Relaxed structures: Fm-3m BaF2(111) on Cm ScAl3N4(010) [wurtzite (11-20)]

7 cells of BaF2(111) on 2 of ScAl3N4(010), with [12-3] along [001]; the film is strained by +1.4% and −2.9% in the plane and +0.8% along its normal. The learned potential PET-MAD placed the film on the substrate, for up to three pairs of terminations. DFT then relaxed up to 6 Å on each side of the interface, with the rest of the substrate held and the rest of the film rigid, and the same atoms of each slab alone.

The interface (72 Al, 42 Ba, 84 F, 96 N and 24 Sc atoms), relaxed in r2SCAN+rVV10:
318
Lattice="-11.1839 0 0 -5.5923 -10.1111 0 0 0 53.76" pbc="T T F"
Sc -8.468 -5.122 7.22
Sc -2.876 -5.122 7.22
N -6.631 -0.705 7.301
N -1.039 -0.705 7.301
N -12.135 -5.64 7.504
N -6.543 -5.64 7.504
N -13.919 -8.177 7.586
N -8.327 -8.177 7.586
N -8.405 -3.184 7.581
N -2.813 -3.184 7.581
Al -13.763 -9.981 7.671
Al -8.171 -9.981 7.671
Al -12.369 -2.451 7.705
Al -6.777 -2.451 7.705
Al -12.293 -7.402 7.798
Al -6.701 -7.402 7.798
N -9.457 -5.697 8.915
N -3.865 -5.697 8.915
Sc -11.158 -0.051 8.896
Sc -5.566 -0.051 8.896
Al -14.947 -7.564 9.041
Al -9.355 -7.564 9.041
Al -11.202 -5.015 8.994
Al -5.61 -5.015 8.994
N -11.183 -3.051 9.049
N -5.591 -3.051 9.049
Al -9.316 -2.51 9.037
Al -3.724 -2.51 9.037
N -9.179 -0.597 9.034
N -3.587 -0.597 9.034
N -11.178 -8.078 9.092
N -5.586 -8.078 9.092
Al -13.936 -10.076 10.641
Al -8.344 -10.076 10.641
N -13.956 -8.103 10.646
N -8.364 -8.103 10.646
N -12.001 -5.588 10.638
N -6.409 -5.588 10.638
Sc -8.412 -5.071 10.573
Sc -2.82 -5.071 10.573
N -6.603 -0.631 10.573
N -1.012 -0.631 10.573
Al -12.09 -7.496 10.682
Al -6.498 -7.496 10.682
N -8.4 -2.994 10.661
N -2.808 -2.994 10.661
Al -12.14 -2.508 10.666
Al -6.548 -2.508 10.666
N -11.182 -8.033 12.227
N -5.59 -8.033 12.227
Al -14.914 -7.567 12.227
Al -9.322 -7.567 12.227
N -9.426 -5.697 12.227
N -3.834 -5.697 12.227
Al -11.147 -5.003 12.227
Al -5.555 -5.003 12.227
N -11.145 -3.044 12.227
N -5.553 -3.044 12.227
Al -9.278 -2.43 12.227
Al -3.686 -2.43 12.227
N -9.187 -0.528 12.227
N -3.595 -0.528 12.227
Sc -11.183 -0.002 12.227
Sc -5.591 -0.002 12.227
Al -13.943 -10.059 13.827
Al -8.351 -10.059 13.827
N -13.941 -8.099 13.827
N -8.349 -8.099 13.827
Al -12.074 -7.486 13.827
Al -6.482 -7.486 13.827
N -11.983 -5.584 13.827
N -6.391 -5.584 13.827
Sc -13.979 -5.057 13.827
Sc -8.387 -5.057 13.827
N -8.386 -2.977 13.827
N -2.794 -2.977 13.827
Al -12.117 -2.511 13.827
Al -6.525 -2.511 13.827
N -6.63 -0.641 13.827
N -1.038 -0.641 13.827
N -11.182 -8.033 15.428
N -5.59 -8.033 15.428
Al -14.914 -7.567 15.428
Al -9.322 -7.567 15.428
N -9.426 -5.697 15.428
N -3.834 -5.697 15.428
Al -11.147 -5.003 15.428
Al -5.555 -5.003 15.428
N -11.145 -3.044 15.428
N -5.553 -3.044 15.428
Al -9.278 -2.43 15.428
Al -3.686 -2.43 15.428
N -9.187 -0.528 15.428
N -3.595 -0.528 15.428
Sc -11.183 -0.002 15.428
Sc -5.591 -0.002 15.428
Al -13.943 -10.059 17.029
Al -8.351 -10.059 17.029
N -13.941 -8.099 17.029
N -8.349 -8.099 17.029
Al -12.074 -7.486 17.029
Al -6.482 -7.486 17.029
N -11.983 -5.584 17.029
N -6.391 -5.584 17.029
Sc -13.979 -5.057 17.029
Sc -8.387 -5.057 17.029
N -8.386 -2.977 17.029
N -2.794 -2.977 17.029
Al -12.117 -2.511 17.029
Al -6.525 -2.511 17.029
N -6.63 -0.641 17.029
N -1.038 -0.641 17.029
N -11.182 -8.033 18.63
N -5.59 -8.033 18.63
Al -14.914 -7.567 18.63
Al -9.322 -7.567 18.63
N -9.426 -5.697 18.63
N -3.834 -5.697 18.63
Al -11.147 -5.003 18.63
Al -5.555 -5.003 18.63
N -11.145 -3.044 18.63
N -5.553 -3.044 18.63
Al -9.278 -2.43 18.63
Al -3.686 -2.43 18.63
N -9.187 -0.528 18.63
N -3.595 -0.528 18.63
Sc -11.183 -0.002 18.63
Sc -5.591 -0.002 18.63
Al -13.952 -10.059 20.237
Al -8.35 -10.07 20.226
N -13.957 -8.091 20.237
N -8.355 -8.098 20.219
Al -12.083 -7.504 20.22
Al -6.491 -7.481 20.214
N -11.977 -5.601 20.233
N -6.411 -5.575 20.227
N -8.385 -2.996 20.222
N -2.783 -3.002 20.198
Al -12.112 -2.513 20.225
Al -6.534 -2.507 20.212
N -6.632 -0.633 20.236
N -1.024 -0.634 20.249
Sc -13.98 -5.078 20.253
Sc -8.405 -5.069 20.276
N -11.19 -8.086 21.794
N -5.625 -8.018 21.81
Al -14.954 -7.552 21.816
Al -9.343 -7.575 21.777
Al -11.139 -5.039 21.83
Al -5.581 -4.982 21.826
N -11.136 -3.077 21.8
N -5.57 -3.025 21.805
Al -3.682 -2.466 21.779
Al -9.283 -2.441 21.808
N -3.614 -0.557 21.803
N -9.202 -0.535 21.82
Sc -5.596 -10.105 21.874
N -3.851 -5.677 21.876
Sc -5.62 -0.05 21.877
N -9.39 -5.698 21.953
N -2.744 -3.071 23.324
Al -8.376 -10.108 23.406
N -14.002 -8.092 23.426
N -8.372 -8.133 23.377
Al -12.136 -7.629 23.412
Al -6.518 -7.46 23.41
N -11.965 -5.73 23.398
N -6.458 -5.535 23.448
N -8.394 -2.978 23.436
Al -12.095 -2.564 23.413
Al -6.554 -2.487 23.411
Al -14.042 -10.052 23.488
Sc -13.951 -5.143 23.52
N -1.059 -0.682 23.453
N -6.706 -0.626 23.505
Sc -8.439 -5.04 23.65
Al -9.608 -7.554 24.643
Al -3.688 -2.458 24.792
Al -9.475 -2.31 24.832
N -11.208 -8.316 24.919
N -5.66 -8.053 24.934
Al -15.091 -7.508 24.895
Al -11.115 -5.076 24.89
Al -5.462 -4.828 24.88
N -11.082 -3.218 24.89
N -5.486 -2.953 24.906
N -3.546 -0.617 24.982
N -9.477 -0.477 24.974
Sc -5.838 -10.036 25.115
N -3.874 -5.679 25.117
Sc -5.519 -0.242 25.117
N -9.443 -5.878 25.347
F -12.137 -5.535 26.295
F -2.894 -3.082 26.287
F -14.176 -7.936 26.462
F -8.803 -2.662 26.494
F -6.122 -5.04 26.584
F -6.62 -9.671 27.076
F -5.485 -0.467 27.178
Ba -7.355 -7.075 27.409
Ba -11.669 -8.046 27.635
Ba -3.393 -5.375 27.633
Ba -10.615 -3.998 27.807
Ba -6.62 -2.721 27.758
Ba -2.937 -0.997 27.794
Ba -15.343 -9.846 27.854
F -9.22 -8.61 28.45
F -4.974 -7.411 28.572
F -8.24 -4.671 28.628
F -11.434 -1.709 28.636
F -4.258 -3.116 28.73
F -7.494 -0.199 28.74
F -12.24 -5.829 28.838
F -7.472 -6.957 30.327
F -11.514 -8.312 30.397
F -6.705 -2.601 30.421
F -2.735 -1.063 30.436
F -15.49 -9.794 30.469
F -3.518 -5.452 30.461
F -10.659 -3.984 30.464
Ba -9.092 -8.791 31.306
Ba -5.084 -7.382 31.311
Ba -8.26 -4.546 31.326
Ba -12.288 -5.94 31.402
Ba -4.281 -3.071 31.374
Ba -11.481 -1.611 31.358
Ba -7.455 -0.173 31.367
F -6.654 -9.332 32.262
F -13.844 -7.887 32.262
F -9.85 -6.443 32.262
F -5.855 -4.998 32.262
F -13.045 -3.554 32.262
F -9.051 -2.11 32.262
F -5.056 -0.665 32.262
F -9.093 -8.828 34.029
F -5.098 -7.384 34.029
F -12.288 -5.939 34.029
F -8.294 -4.495 34.029
F -4.299 -3.05 34.029
F -11.489 -1.606 34.029
F -7.495 -0.162 34.029
Ba -6.675 -9.321 34.937
Ba -13.864 -7.877 34.937
Ba -9.87 -6.432 34.937
Ba -5.876 -4.988 34.937
Ba -13.066 -3.543 34.937
Ba -9.071 -2.099 34.937
Ba -5.077 -0.654 34.937
F -15.442 -9.813 35.843
F -11.447 -8.369 35.843
F -7.453 -6.924 35.843
F -3.459 -5.48 35.843
F -10.648 -4.035 35.843
F -6.654 -2.591 35.843
F -2.66 -1.147 35.843
F -6.696 -9.31 37.61
F -13.886 -7.865 37.61
F -9.891 -6.421 37.61
F -5.897 -4.976 37.61
F -13.087 -3.532 37.61
F -9.092 -2.087 37.61
F -5.098 -0.643 37.61
Ba -15.462 -9.802 38.518
Ba -11.468 -8.358 38.518
Ba -7.474 -6.913 38.518
Ba -3.479 -5.469 38.518
Ba -10.669 -4.025 38.518
Ba -6.675 -2.58 38.518
Ba -2.68 -1.136 38.518
F -9.051 -8.85 39.424
F -5.056 -7.406 39.424
F -12.246 -5.961 39.424
F -8.252 -4.517 39.424
F -4.257 -3.072 39.424
F -11.447 -1.628 39.424
F -7.453 -0.183 39.424
F -15.483 -9.791 41.191
F -11.489 -8.347 41.191
F -7.495 -6.902 41.191
F -3.501 -5.458 41.191
F -10.69 -4.013 41.191
F -6.696 -2.569 41.191
F -2.702 -1.125 41.191
Ba -9.062 -8.843 42.11
Ba -5.068 -7.398 42.11
Ba -12.258 -5.954 42.11
Ba -8.264 -4.51 42.11
Ba -4.269 -3.065 42.11
Ba -11.459 -1.621 42.11
Ba -7.465 -0.176 42.11
F -6.647 -9.34 43.038
F -13.836 -7.896 43.038
F -9.842 -6.451 43.038
F -5.848 -5.007 43.038
F -13.037 -3.562 43.038
F -9.043 -2.118 43.038
F -5.049 -0.673 43.038
F -9.083 -8.832 44.761
F -5.089 -7.387 44.761
F -12.279 -5.943 44.761
F -8.284 -4.498 44.761
F -4.29 -3.054 44.761
F -11.48 -1.609 44.761
F -7.485 -0.165 44.761
Ba -6.665 -9.324 45.69
Ba -13.855 -7.879 45.69
Ba -9.86 -6.435 45.69
Ba -5.866 -4.99 45.69
Ba -13.056 -3.546 45.69
Ba -9.061 -2.102 45.69
Ba -5.067 -0.657 45.69
F -15.438 -9.817 46.539
F -11.444 -8.373 46.539
F -7.45 -6.928 46.539
F -3.456 -5.484 46.539
F -10.645 -4.039 46.539
F -6.651 -2.595 46.539
F -2.656 -1.15 46.539

The strained slab of Fm-3m BaF2(111) alone (42 Ba and 84 F atoms), relaxed in r2SCAN+rVV10:
126
Lattice="-11.1839 0 0 -5.5923 -10.1111 0 0 0 33.6" pbc="T T F"
F -6.696 -9.311 6.991
F -13.884 -7.864 6.992
F -9.889 -6.421 6.987
F -5.894 -4.975 6.992
F -13.083 -3.53 6.993
F -9.09 -2.087 6.992
F -5.094 -0.644 6.991
Ba -15.468 -9.8 7.84
Ba -11.473 -8.355 7.838
Ba -7.48 -6.91 7.838
Ba -3.485 -5.466 7.841
Ba -10.673 -4.023 7.84
Ba -6.679 -2.577 7.839
Ba -2.684 -1.135 7.838
F -9.055 -8.849 8.767
F -5.061 -7.405 8.768
F -12.249 -5.962 8.767
F -8.256 -4.518 8.767
F -4.262 -3.073 8.768
F -11.45 -1.629 8.768
F -7.457 -0.182 8.767
F -15.485 -9.786 10.49
F -11.492 -8.343 10.489
F -7.497 -6.898 10.49
F -3.502 -5.454 10.49
F -10.691 -4.009 10.49
F -6.698 -2.564 10.489
F -2.703 -1.119 10.488
Ba -9.072 -8.839 11.416
Ba -5.079 -7.396 11.418
Ba -12.268 -5.952 11.418
Ba -8.273 -4.507 11.418
Ba -4.279 -3.062 11.418
Ba -11.469 -1.618 11.418
Ba -7.475 -0.173 11.418
F -6.648 -9.336 12.336
F -13.838 -7.892 12.336
F -9.844 -6.447 12.336
F -5.849 -5.003 12.336
F -13.039 -3.558 12.336
F -9.045 -2.114 12.336
F -5.05 -0.67 12.336
F -9.087 -8.833 14.103
F -5.092 -7.388 14.103
F -12.282 -5.944 14.103
F -8.288 -4.499 14.103
F -4.293 -3.055 14.103
F -11.483 -1.611 14.103
F -7.489 -0.166 14.103
Ba -6.669 -9.325 15.01
Ba -13.859 -7.881 15.01
Ba -9.864 -6.437 15.01
Ba -5.87 -4.992 15.01
Ba -13.06 -3.548 15.01
Ba -9.065 -2.103 15.01
Ba -5.071 -0.659 15.01
F -15.436 -9.818 15.917
F -11.441 -8.373 15.917
F -7.447 -6.929 15.917
F -3.453 -5.484 15.917
F -10.642 -4.04 15.917
F -6.648 -2.595 15.917
F -2.654 -1.151 15.917
F -6.69 -9.314 17.684
F -13.88 -7.87 17.684
F -9.886 -6.425 17.684
F -5.891 -4.981 17.684
F -13.081 -3.537 17.684
F -9.086 -2.092 17.684
F -5.092 -0.648 17.684
Ba -15.456 -9.807 18.591
Ba -11.462 -8.363 18.591
Ba -7.468 -6.918 18.591
Ba -3.474 -5.474 18.591
Ba -10.663 -4.029 18.591
Ba -6.669 -2.585 18.591
Ba -2.675 -1.14 18.591
F -9.045 -8.855 19.498
F -5.051 -7.41 19.498
F -12.24 -5.966 19.498
F -8.246 -4.521 19.498
F -4.252 -3.077 19.498
F -11.441 -1.633 19.498
F -7.447 -0.188 19.498
F -15.478 -9.796 21.265
F -11.483 -8.351 21.265
F -7.489 -6.907 21.265
F -3.495 -5.462 21.265
F -10.684 -4.018 21.265
F -6.69 -2.574 21.265
F -2.696 -1.129 21.265
Ba -9.057 -8.848 22.184
Ba -5.062 -7.403 22.184
Ba -12.252 -5.959 22.184
Ba -8.258 -4.514 22.184
Ba -4.263 -3.07 22.184
Ba -11.453 -1.625 22.184
Ba -7.459 -0.181 22.184
F -6.641 -9.345 23.112
F -13.83 -7.9 23.112
F -9.836 -6.456 23.112
F -5.842 -5.011 23.112
F -13.031 -3.567 23.112
F -9.037 -2.122 23.112
F -5.043 -0.678 23.112
F -9.077 -8.836 24.835
F -5.083 -7.392 24.835
F -12.273 -5.947 24.835
F -8.278 -4.503 24.835
F -4.284 -3.058 24.835
F -11.474 -1.614 24.835
F -7.479 -0.17 24.835
Ba -6.659 -9.328 25.763
Ba -13.849 -7.884 25.763
Ba -9.854 -6.44 25.763
Ba -5.86 -4.995 25.763
Ba -13.05 -3.551 25.763
Ba -9.056 -2.106 25.763
Ba -5.061 -0.662 25.763
F -15.432 -9.822 26.613
F -11.438 -8.377 26.613
F -7.444 -6.933 26.613
F -3.45 -5.488 26.613
F -10.639 -4.044 26.613
F -6.645 -2.599 26.613
F -2.651 -1.155 26.613
